Relaxed structures: Pnma Ca2Si(100) on P63/mmc MoSe2(0001)

2 cells of Ca2Si(100) on 9 of MoSe2(0001), with [010] along [11-20]; the film is strained by +3.2% and −4.4% in the plane and +0.8% along its normal. The learned potential PET-MAD placed the film on the substrate, for up to three pairs of terminations. DFT then relaxed up to 6 Å on each side of the interface, with the rest of the substrate held and the rest of the film rigid, and the same atoms of each slab alone.

The interface (48 Ca, 36 Mo, 72 Se and 24 Si atoms), relaxed in r2SCAN+rVV10:
180
Lattice="9.9299 0 0 -4.9649 8.5995 0 0 0 60.48" pbc="T T F"
Se 1.66 0.955 6.528
Se 4.97 0.955 6.528
Se 8.28 0.955 6.528
Se 0.005 3.822 6.528
Se 3.315 3.822 6.528
Se 6.625 3.822 6.528
Se -1.65 6.688 6.528
Se 1.66 6.688 6.528
Se 4.97 6.688 6.528
Mo 0.003 1.91 8.183
Mo 3.313 1.91 8.183
Mo 6.623 1.91 8.183
Mo -1.652 4.777 8.183
Mo 1.658 4.777 8.183
Mo 4.968 4.777 8.183
Mo -3.307 7.643 8.183
Mo 0.003 7.643 8.183
Mo 3.313 7.643 8.183
Se 1.657 0.954 9.832
Se 4.967 0.954 9.832
Se 8.277 0.954 9.832
Se 0.002 3.82 9.832
Se 3.312 3.82 9.832
Se 6.622 3.82 9.832
Se -1.653 6.687 9.832
Se 1.657 6.687 9.832
Se 4.967 6.687 9.832
Se 0 1.911 13.117
Se 3.31 1.911 13.117
Se 6.62 1.911 13.117
Se -1.655 4.777 13.117
Se 1.655 4.777 13.117
Se 4.965 4.777 13.117
Se -3.31 7.644 13.117
Se 0 7.644 13.117
Se 3.31 7.644 13.117
Mo 1.655 0.956 14.776
Mo 4.965 0.956 14.776
Mo 8.275 0.956 14.776
Mo 0 3.822 14.776
Mo 3.31 3.822 14.776
Mo 6.62 3.822 14.776
Mo -1.655 6.689 14.776
Mo 1.655 6.689 14.776
Mo 4.965 6.689 14.776
Se 0 1.911 16.435
Se 3.31 1.911 16.435
Se 6.62 1.911 16.435
Se -1.655 4.777 16.435
Se 1.655 4.777 16.435
Se 4.965 4.777 16.435
Se -3.31 7.644 16.435
Se 0 7.644 16.435
Se 3.31 7.644 16.435
Se 1.655 0.956 19.68
Se 4.965 0.956 19.68
Se 8.275 0.956 19.68
Se 0 3.822 19.68
Se 3.31 3.822 19.68
Se 6.62 3.822 19.68
Se -1.655 6.689 19.68
Se 1.655 6.689 19.68
Se 4.965 6.689 19.68
Mo 0 1.911 21.339
Mo 3.31 1.911 21.339
Mo 6.62 1.911 21.339
Mo -1.655 4.777 21.339
Mo 1.655 4.777 21.339
Mo 4.965 4.777 21.339
Mo -3.31 7.644 21.339
Mo 0 7.644 21.339
Mo 3.31 7.644 21.339
Se 1.655 0.956 22.998
Se 4.965 0.956 22.998
Se 8.275 0.956 22.998
Se 0 3.822 22.998
Se 3.31 3.822 22.998
Se 6.62 3.822 22.998
Se -1.655 6.689 22.998
Se 1.655 6.689 22.998
Se 4.965 6.689 22.998
Se 3.279 1.917 26.239
Se 6.614 1.919 26.239
Se -1.663 4.779 26.235
Se 1.628 4.776 26.236
Se 4.949 4.804 26.221
Se -0.017 7.638 26.173
Se 3.291 7.654 26.249
Se -0.017 1.906 26.258
Se -3.326 7.653 26.252
Mo 4.947 0.909 27.856
Mo 1.629 0.957 27.92
Mo 8.263 0.958 27.917
Mo -0.02 3.816 27.911
Mo 3.309 3.855 27.885
Mo 6.589 3.857 27.885
Mo -1.629 6.707 27.875
Mo 1.596 6.707 27.874
Mo 4.945 6.688 27.906
Se 3.341 1.938 29.519
Se 6.552 1.941 29.513
Se 1.638 4.783 29.548
Se -0.021 1.925 29.621
Se -1.673 4.786 29.553
Se 4.95 4.795 29.586
Se -3.306 7.612 29.577
Se 3.27 7.616 29.576
Se -0.017 7.65 29.574
Ca 2.1 0.891 31.919
Ca 7.712 0.883 31.932
Ca -2.592 5.868 32.28
Ca 2.463 5.873 32.289
Si -0.066 7.709 33.133
Si 4.903 7.719 33.298
Si 2.353 3.337 33.689
Si 7.452 3.334 33.689
Ca 4.902 1.994 33.97
Ca -0.061 1.899 34.391
Ca -0.069 5.249 34.99
Ca 4.904 5.282 35.101
Ca -2.452 8.326 35.36
Ca 2.324 8.327 35.365
Ca 2.422 3.215 36.594
Ca 7.378 3.214 36.594
Si 4.902 1.697 37.145
Si -0.063 1.719 37.336
Si -2.549 6.023 37.294
Si 2.417 6.023 37.294
Ca -0.063 7.511 37.955
Ca 4.902 7.511 37.955
Ca -0.064 4.098 39.012
Ca 4.901 4.098 39.012
Ca 2.42 0.972 39.271
Ca 7.385 0.972 39.271
Ca -2.548 6.16 40.33
Ca 2.417 6.16 40.33
Si -0.056 7.65 40.987
Si 4.909 7.65 40.987
Si 2.424 3.35 41.119
Si 7.389 3.35 41.119
Ca -0.065 1.862 41.777
Ca 4.9 1.862 41.777
Ca -0.062 5.273 42.835
Ca 4.902 5.273 42.835
Ca -2.547 8.397 43.094
Ca 2.418 8.397 43.094
Ca 2.42 3.212 44.152
Ca 7.385 3.212 44.152
Si -0.068 1.724 44.816
Si 4.897 1.724 44.816
Si -2.549 6.023 44.94
Si 2.417 6.023 44.94
Ca -0.063 7.511 45.601
Ca 4.902 7.511 45.601
Ca -0.064 4.098 46.659
Ca 4.901 4.098 46.659
Ca 2.42 0.972 46.918
Ca 7.385 0.972 46.918
Ca -2.548 6.16 47.976
Ca 2.417 6.16 47.976
Si -0.056 7.65 48.633
Si 4.909 7.65 48.633
Si 2.424 3.35 48.766
Si 7.389 3.35 48.766
Ca -0.059 1.859 49.359
Ca 4.906 1.859 49.359
Ca -0.064 5.272 50.49
Ca 4.901 5.272 50.49
Ca -2.538 8.391 50.832
Ca 2.427 8.391 50.832
Ca 2.419 3.125 51.759
Ca 7.384 3.125 51.759
Si -0.067 1.766 52.287
Si 4.898 1.766 52.287
Si -2.543 5.951 52.86
Si 2.422 5.951 52.86
Ca -0.061 7.778 53.44
Ca 4.904 7.778 53.44
Ca -0.059 4.225 53.941
Ca 4.905 4.225 53.941

The strained slab of Pnma Ca2Si(100) alone (48 Ca and 24 Si atoms), relaxed in r2SCAN+rVV10:
72
Lattice="9.9299 0 0 -4.9649 8.5995 0 0 0 35.84" pbc="T T F"
Ca 2.402 0.843 6.928
Ca 7.368 0.843 6.928
Ca -2.561 5.887 7.399
Ca 2.403 5.887 7.401
Si -0.082 7.74 8.002
Si 4.883 7.739 8.001
Si 2.404 3.308 8.592
Si 7.371 3.309 8.593
Ca -0.078 1.959 9.109
Ca 4.888 1.963 9.106
Ca -0.081 5.306 10.023
Ca 4.889 5.309 10.024
Ca -2.555 8.422 10.399
Ca 2.404 8.42 10.398
Ca 2.405 3.241 11.514
Ca 7.37 3.24 11.515
Si -0.075 1.72 12.137
Si 4.889 1.719 12.135
Si -2.56 6.043 12.232
Si 2.405 6.043 12.232
Ca -0.074 7.53 12.893
Ca 4.891 7.53 12.893
Ca -0.076 4.118 13.95
Ca 4.889 4.118 13.95
Ca 2.408 0.991 14.21
Ca 7.373 0.991 14.21
Ca -2.56 6.18 15.268
Ca 2.405 6.18 15.268
Si -0.068 7.67 15.925
Si 4.897 7.67 15.925
Si 2.412 3.37 16.057
Si 7.377 3.37 16.057
Ca -0.077 1.882 16.716
Ca 4.888 1.882 16.716
Ca -0.074 5.293 17.773
Ca 4.891 5.293 17.773
Ca -2.559 8.416 18.032
Ca 2.406 8.416 18.032
Ca 2.409 3.232 19.09
Ca 7.373 3.232 19.09
Si -0.08 1.743 19.754
Si 4.885 1.743 19.754
Si -2.56 6.043 19.878
Si 2.405 6.043 19.878
Ca -0.074 7.53 20.539
Ca 4.891 7.53 20.539
Ca -0.076 4.118 21.597
Ca 4.889 4.118 21.597
Ca 2.408 0.991 21.856
Ca 7.373 0.991 21.856
Ca -2.56 6.18 22.915
Ca 2.405 6.18 22.915
Si -0.068 7.67 23.572
Si 4.897 7.67 23.572
Si 2.412 3.37 23.704
Si 7.377 3.37 23.704
Ca -0.071 1.878 24.297
Ca 4.894 1.878 24.297
Ca -0.076 5.292 25.428
Ca 4.889 5.292 25.428
Ca -2.55 8.411 25.77
Ca 2.415 8.411 25.77
Ca 2.407 3.144 26.697
Ca 7.372 3.144 26.697
Si -0.078 1.785 27.226
Si 4.887 1.785 27.226
Si -2.555 5.97 27.799
Si 2.41 5.97 27.799
Ca -0.073 7.797 28.378
Ca 4.892 7.797 28.378
Ca -0.071 4.244 28.879
Ca 4.894 4.244 28.879
